Relaxed surfaces of TiCCrMn (P4/nmm)

Miller indices refer to the conventional cell with roughly a = 3.0 Å, c = 9.6 Å. A slab's termination, or an adsorbate's site, needn't be the most stable one. Unless it was free, the lattice is the bulk crystal's, which may come from another functional.

A (001) slab (4 C, 4 Cr, 4 Mn and 4 Ti atoms), relaxed in PBEsol:
16
Lattice="2.9721 0 0 0 2.9721 0 0 0 32.0502" pbc="T T F"
C 0.743 0.743 7.359
Ti 2.229 2.229 7.503
Cr 0.743 0.743 9.339
Mn 2.229 2.229 10.368
Mn 0.743 0.743 11.976
Cr 2.229 2.229 13.025
C 2.229 2.229 14.935
Ti 0.743 0.743 14.987
C 0.743 0.743 17.115
Ti 2.229 2.229 17.063
Cr 0.743 0.743 19.025
Mn 2.229 2.229 20.074
Mn 0.743 0.743 21.682
Cr 2.229 2.229 22.711
Ti 0.743 0.743 24.547
C 2.229 2.229 24.692

A (110) slab (20 C, 20 Cr, 20 Mn and 20 Ti atoms), relaxed in PBEsol:
80
Lattice="4.2031 0 0 0 19.4258 0 0 0 23.1062" pbc="T T F"
C 2.102 1.08 7.196
C 0 8.633 7.196
C 2.102 10.793 7.196
C 0 18.346 7.196
Ti 0 1.018 7.329
Ti 2.102 8.695 7.329
Ti 0 10.731 7.329
Ti 2.102 18.408 7.329
Cr 2.102 2.989 7.495
Cr 0 6.724 7.495
Cr 2.102 12.702 7.495
Cr 0 16.437 7.495
Mn 0 4.091 7.558
Mn 2.102 5.622 7.558
Mn 0 13.804 7.558
Mn 2.102 15.335 7.558
Ti 2.102 1.026 9.432
C 0 1.062 9.404
Ti 0 8.687 9.432
C 2.102 8.651 9.404
Ti 2.102 10.738 9.432
C 0 10.775 9.404
Ti 0 18.4 9.432
C 2.102 18.364 9.404
Cr 0 2.979 9.48
Mn 2.102 4.029 9.509
Mn 0 5.684 9.509
Cr 2.102 6.734 9.48
Cr 0 12.692 9.48
Mn 2.102 13.742 9.509
Mn 0 15.397 9.509
Cr 2.102 16.447 9.48
Ti 0 1.021 11.553
C 2.102 1.072 11.553
Cr 2.102 2.978 11.553
Mn 0 4.052 11.553
Mn 2.102 5.661 11.553
Cr 0 6.735 11.553
C 0 8.64 11.553
Ti 2.102 8.692 11.553
Ti 0 10.734 11.553
C 2.102 10.785 11.553
Cr 2.102 12.691 11.553
Mn 0 13.765 11.553
Mn 2.102 15.374 11.553
Cr 0 16.448 11.553
C 0 18.353 11.553
Ti 2.102 18.405 11.553
Cr 0 2.979 13.626
Mn 2.102 4.029 13.597
Mn 0 5.684 13.597
Cr 2.102 6.734 13.626
Cr 0 12.692 13.626
Mn 2.102 13.742 13.597
Mn 0 15.397 13.597
Cr 2.102 16.447 13.626
Ti 2.102 1.026 13.674
C 0 1.062 13.702
Ti 0 8.687 13.674
C 2.102 8.651 13.702
Ti 2.102 10.738 13.674
C 0 10.775 13.702
Ti 0 18.4 13.674
C 2.102 18.364 13.702
Mn 0 4.091 15.548
Mn 2.102 5.622 15.548
Mn 0 13.804 15.548
Mn 2.102 15.335 15.548
Cr 2.102 2.989 15.611
Cr 0 6.724 15.611
Cr 2.102 12.702 15.611
Cr 0 16.437 15.611
Ti 0 1.018 15.777
Ti 2.102 8.695 15.777
Ti 0 10.731 15.777
Ti 2.102 18.408 15.777
C 2.102 1.08 15.911
C 0 8.633 15.911
C 2.102 10.793 15.911
C 0 18.346 15.911

A (111) slab (20 C, 20 Cr, 20 Mn and 20 Ti atoms), relaxed in PBEsol:
80
Lattice="4.2031 0 0 0 19.8753 0 0 0 24.6316" pbc="T T F"
Mn 0 4.633 7.578
Mn 2.102 14.57 7.578
Cr 2.102 5.853 7.77
C 2.102 7.791 7.837
Cr 0 15.791 7.77
C 0 17.729 7.837
Ti 0 7.837 7.987
Ti 2.102 17.775 7.987
C 0 9.925 8.282
C 2.102 19.863 8.282
Ti 2.102 9.828 8.4
Ti 0 19.766 8.4
Cr 2.102 1.812 8.925
Cr 0 11.749 8.925
Mn 0 2.802 9.312
Mn 2.102 12.74 9.312
Mn 2.102 4.375 9.482
Mn 0 14.313 9.482
Cr 0 5.441 9.682
Cr 2.102 15.378 9.682
C 0 7.345 9.991
Ti 2.102 7.376 10.035
Ti 0 17.313 10.035
C 2.102 17.283 9.991
C 2.102 9.418 10.431
C 0 19.356 10.431
Ti 0 9.394 10.455
Ti 2.102 19.332 10.455
Cr 0 1.331 10.908
Cr 2.102 11.269 10.908
Mn 2.102 2.36 11.133
Mn 0 12.298 11.133
Mn 0 3.972 11.499
Mn 2.102 13.91 11.499
Cr 2.102 5.016 11.708
Cr 0 14.953 11.708
Ti 0 6.94 12.1
C 2.102 6.885 12.093
C 0 16.822 12.093
Ti 2.102 16.878 12.1
Ti 2.102 8.936 12.531
C 0 8.991 12.539
Ti 0 18.873 12.531
C 2.102 18.929 12.539
Cr 2.102 0.922 12.924
Cr 0 10.86 12.924
Mn 0 1.966 13.132
Mn 2.102 11.903 13.132
Mn 2.102 3.577 13.498
Mn 0 13.515 13.498
Cr 0 4.607 13.723
Cr 2.102 14.544 13.723
C 0 6.457 14.2
Ti 2.102 6.481 14.176
Ti 0 16.419 14.176
C 2.102 16.395 14.2
Ti 0 8.5 14.596
C 2.102 8.531 14.64
Ti 2.102 18.438 14.596
C 0 18.468 14.64
Cr 0 0.497 14.95
Cr 2.102 10.435 14.95
Mn 2.102 1.563 15.149
Mn 0 11.501 15.149
Mn 0 3.136 15.32
Mn 2.102 13.073 15.32
Cr 2.102 4.126 15.707
Cr 0 14.064 15.707
Ti 0 6.048 16.231
Ti 2.102 15.985 16.231
C 2.102 5.95 16.35
C 0 15.888 16.35
Ti 2.102 8.038 16.644
Ti 0 17.976 16.644
C 0 8.084 16.795
C 2.102 18.022 16.795
Cr 2.102 0.085 16.862
Cr 0 10.022 16.862
Mn 0 1.305 17.054
Mn 2.102 11.243 17.054

A (112) slab (24 C, 24 Cr, 24 Mn and 24 Ti atoms), relaxed in PBEsol:
96
Lattice="4.2031 0 0 0 21.1667 0 0 0 27.5653" pbc="T T F"
Mn 0 3.94 7.515
Cr 2.102 4.917 8
Cr 2.102 15.251 8
C 2.102 6.795 8.424
C 2.102 17.151 8.358
Ti 0 17.202 8.536
Ti 0 6.793 8.568
Mn 0 1.55 8.844
C 0 19.164 9.172
C 0 8.782 9.287
Ti 2.102 19.078 9.27
Mn 2.102 3.082 9.431
Ti 2.102 8.669 9.387
Mn 2.102 13.455 9.542
Cr 0 4.074 9.754
Cr 0 14.492 9.774
Cr 0 20.834 10.146
Cr 0 10.442 10.282
C 0 5.889 10.429
C 0 16.314 10.403
Mn 2.102 0.72 10.491
Ti 2.102 5.922 10.483
Ti 2.102 16.383 10.456
Mn 2.102 11.317 10.857
Ti 0 18.282 11.217
C 2.102 18.348 11.201
Mn 0 2.217 11.261
Ti 0 7.812 11.3
C 2.102 7.848 11.289
Mn 0 12.815 11.305
Cr 2.102 3.239 11.644
Cr 2.102 13.781 11.736
Cr 2.102 20.115 11.981
Cr 2.102 9.554 12.155
C 2.102 5.009 12.373
Ti 0 5.062 12.406
Ti 0 15.595 12.419
C 2.102 15.564 12.398
Mn 0 21.097 12.429
Mn 0 10.525 12.55
Mn 2.102 1.413 13.074
Ti 2.102 6.942 13.23
C 0 7 13.243
Ti 2.102 17.512 13.175
C 0 17.558 13.193
Mn 2.102 12.007 13.278
Cr 0 2.407 13.534
Cr 0 12.996 13.637
Cr 0 19.318 13.927
Cr 0 8.741 14.033
C 0 4.147 14.323
Ti 2.102 4.206 14.337
Mn 2.102 20.307 14.286
C 0 14.757 14.37
Ti 2.102 14.803 14.388
Mn 2.102 9.735 14.492
Mn 0 0.622 15.016
Mn 0 11.217 15.136
Ti 0 16.72 15.144
Ti 0 6.086 15.161
C 2.102 6.139 15.194
C 2.102 16.751 15.164
Cr 2.102 1.593 15.411
Cr 2.102 12.2 15.583
Cr 2.102 18.533 15.828
Cr 2.102 7.909 15.923
Ti 0 3.335 16.267
C 2.102 3.3 16.278
Mn 0 8.931 16.305
Ti 0 14.033 16.346
Mn 0 19.499 16.258
C 2.102 13.968 16.363
Mn 2.102 20.997 16.708
Ti 2.102 5.225 17.084
C 0 5.259 17.137
Mn 2.102 10.428 17.075
Ti 2.102 15.932 17.107
C 0 16.001 17.159
Cr 0 0.704 17.284
Cr 0 11.481 17.419
Cr 0 7.074 17.812
Cr 0 17.822 17.789
Mn 2.102 18.858 18.02
Mn 2.102 8.066 18.135
Ti 2.102 2.478 18.179
C 0 2.365 18.279
Ti 2.102 13.238 18.294
C 0 13.153 18.392
Mn 0 9.599 18.722
Ti 0 4.354 18.999
Ti 0 15.114 19.026
C 2.102 4.352 19.143
C 2.102 15.167 19.204
Cr 2.102 6.23 19.566
Cr 2.102 17.065 19.561
Mn 0 7.207 20.052
